Relaxed surfaces of GeSi17C18 (Pm)

Miller indices refer to the conventional cell with roughly a = 5.3 Å, b = 3.1 Å, c = 22.5 Å, beta = 90.0°. A slab's termination, or an adsorbate's site, needn't be the most stable one. Unless it was free, the lattice is the bulk crystal's, which may come from another functional.

A (010) slab (108 C, 6 Ge and 102 Si atoms), relaxed in r2SCAN+rVV10 with the first 72 atoms held:
216
Lattice="5.2972 0 0 0.0019 22.5269 0 0 0 30.722" pbc="T T F"
Si 2.652 0.007 13.067
C 4.364 0.679 13.067
Si 4.407 2.538 13.067
C 0.884 3.131 13.067
Si 0.884 5.015 13.067
C 4.417 5.642 13.067
Si 4.416 7.519 13.067
C 0.884 8.14 13.067
Si 0.884 10.013 13.067
C 2.65 10.628 13.067
Si 2.65 12.506 13.067
C 0.884 13.124 13.067
Si 0.883 15.002 13.067
C 2.648 15.623 13.067
Si 2.649 17.495 13.067
C 4.411 18.107 13.067
Si 4.408 19.983 13.067
C 2.65 20.64 13.067
Ge 5.292 0.001 14.596
C 1.815 0.65 14.596
Si 1.775 2.522 14.596
C 3.532 3.155 14.596
Si 3.532 5.027 14.596
C 1.765 5.639 14.596
Si 1.766 7.517 14.596
C 3.532 8.139 14.596
Si 3.532 10.013 14.596
C 0.001 10.627 14.596
Si 0.001 12.505 14.596
C 3.533 13.125 14.596
Si 3.533 15.003 14.596
C 0.002 15.625 14.596
Si 0.002 17.5 14.596
C 1.771 18.117 14.596
Si 1.773 19.999 14.596
C 5.297 20.573 14.596
Si 2.652 0.007 16.126
C 4.364 0.679 16.126
Si 4.407 2.538 16.126
C 0.884 3.131 16.126
Si 0.884 5.015 16.126
C 4.417 5.642 16.126
Si 4.416 7.519 16.126
C 0.884 8.14 16.126
Si 0.884 10.013 16.126
C 2.65 10.628 16.126
Si 2.65 12.506 16.126
C 0.884 13.124 16.126
Si 0.883 15.002 16.126
C 2.648 15.623 16.126
Si 2.649 17.495 16.126
C 4.411 18.107 16.126
Si 4.408 19.983 16.126
C 2.65 20.64 16.126
Ge 5.292 0.001 17.655
C 1.815 0.65 17.655
Si 1.775 2.522 17.655
C 3.532 3.155 17.655
Si 3.532 5.027 17.655
C 1.765 5.639 17.655
Si 1.766 7.517 17.655
C 3.532 8.139 17.655
Si 3.532 10.013 17.655
C 0.001 10.627 17.655
Si 0.001 12.505 17.655
C 3.533 13.125 17.655
Si 3.533 15.003 17.655
C 0.002 15.625 17.655
Si 0.002 17.5 17.655
C 1.771 18.117 17.655
Si 1.773 19.999 17.655
C 5.297 20.573 17.655
C 4.366 0.703 6.673
C 0.86 3.203 6.936
C 4.42 5.713 6.918
C 0.884 8.168 6.862
C 2.636 10.693 6.948
C 0.883 13.193 6.926
C 2.643 15.647 6.861
C 4.395 18.17 6.929
C 2.661 20.715 6.918
Si 4.571 2.418 7.041
Si 0.711 4.934 7.102
Si 4.588 7.437 7.127
Si 1.062 9.901 7.104
Si 2.475 12.423 7.111
Si 1.051 14.917 7.13
Si 2.822 17.38 7.097
Si 4.231 19.901 7.082
Si 2.821 22.454 7.05
Ge 5.279 0.021 8.291
C 1.798 0.674 8.388
Si 1.783 2.541 8.384
C 3.534 3.163 8.391
Si 3.533 5.037 8.381
C 1.776 5.653 8.426
Si 1.76 7.525 8.37
C 3.515 8.164 8.433
Si 3.544 10.03 8.408
C 5.296 10.648 8.419
Si 5.295 12.523 8.394
C 3.54 13.144 8.432
Si 3.523 15.014 8.372
C 5.278 15.654 8.432
Si 0.01 17.522 8.396
C 1.766 18.144 8.408
Si 1.772 20.024 8.379
C 0.006 20.603 8.402
C 4.368 0.672 9.916
Si 2.641 0.008 9.961
Si 4.418 2.534 9.967
C 0.902 3.126 9.973
Si 0.881 5.012 9.987
C 4.404 5.634 9.976
Si 4.415 7.515 9.991
C 0.892 8.133 9.969
Si 0.895 10.008 9.991
C 2.665 10.627 9.986
Si 2.644 12.507 9.994
C 0.87 13.125 9.982
Si 0.88 15.006 9.992
C 2.654 15.624 9.969
Si 2.659 17.499 9.985
C 4.427 18.117 9.975
Si 4.403 19.996 9.977
C 2.634 20.642 9.97
Ge 5.28 0.011 11.492
C 1.816 0.649 11.512
Si 1.774 2.523 11.517
C 3.54 3.148 11.512
Si 3.536 5.026 11.517
C 1.763 5.637 11.523
Si 1.76 7.518 11.516
C 3.531 8.139 11.525
Si 3.532 10.014 11.524
C 0.005 10.627 11.521
Si 0.003 12.509 11.521
C 3.53 13.129 11.525
Si 3.526 15.009 11.516
C 5.297 15.631 11.525
Si 5.298 17.508 11.519
C 1.775 18.121 11.519
Si 1.775 20.009 11.516
C 5.291 20.579 11.517
Si 2.639 0.011 19.222
C 4.363 0.676 19.219
Si 4.407 2.538 19.208
C 0.891 3.127 19.209
Si 0.887 5.016 19.204
C 4.413 5.64 19.2
Si 4.41 7.52 19.206
C 0.882 8.14 19.196
Si 0.883 10.015 19.197
C 2.653 10.628 19.2
Si 2.652 12.51 19.2
C 0.881 13.128 19.196
Si 0.878 15.008 19.205
C 2.648 15.628 19.195
Si 2.65 17.503 19.199
C 4.418 18.113 19.203
Si 4.412 19.995 19.212
C 2.644 20.644 19.205
Si 3.528 5.023 20.736
C 1.751 5.633 20.746
Si 1.763 7.515 20.73
Si 3.543 10.009 20.731
C 0.016 10.628 20.735
Si 5.293 12.507 20.727
C 3.52 13.125 20.738
Si 3.532 15.005 20.728
Si 0.014 17.502 20.736
C 1.788 18.121 20.739
Si 1.768 20.005 20.745
Ge 5.281 0.007 20.782
C 1.82 0.643 20.786
Si 1.786 2.517 20.751
C 3.552 3.147 20.755
C 3.537 8.134 20.752
C 0.009 15.625 20.752
C 5.281 20.576 20.765
Si 4.418 2.556 22.348
C 0.885 3.148 22.329
Si 0.881 5.032 22.34
C 4.423 5.66 22.297
C 0.863 8.169 22.285
Si 0.895 10.034 22.313
C 2.648 10.65 22.302
Si 2.648 12.525 22.327
C 0.892 13.144 22.288
Si 0.877 15.014 22.349
C 2.632 15.648 22.285
Si 2.663 17.513 22.314
C 4.411 18.133 22.311
C 2.656 20.661 22.317
Si 2.627 0.017 22.402
C 4.34 0.702 22.373
Si 4.407 7.53 22.351
Si 4.408 20.008 22.36
Si 3.355 4.954 23.624
Si 1.934 7.442 23.591
Si 3.709 9.903 23.617
Si 5.124 12.424 23.61
Si 3.704 14.92 23.591
Si 0.178 17.386 23.624
Si 1.601 19.902 23.632
Si 1.955 2.409 23.654
C 3.516 3.228 23.804
C 1.762 5.72 23.802
C 5.284 10.693 23.774
C 3.534 13.196 23.795
C 1.758 18.17 23.773
Ge 0.124 22.456 23.754
C 1.821 0.67 23.947
C 3.529 8.17 23.859
C 5.297 15.651 23.86
C 5.292 20.633 23.851
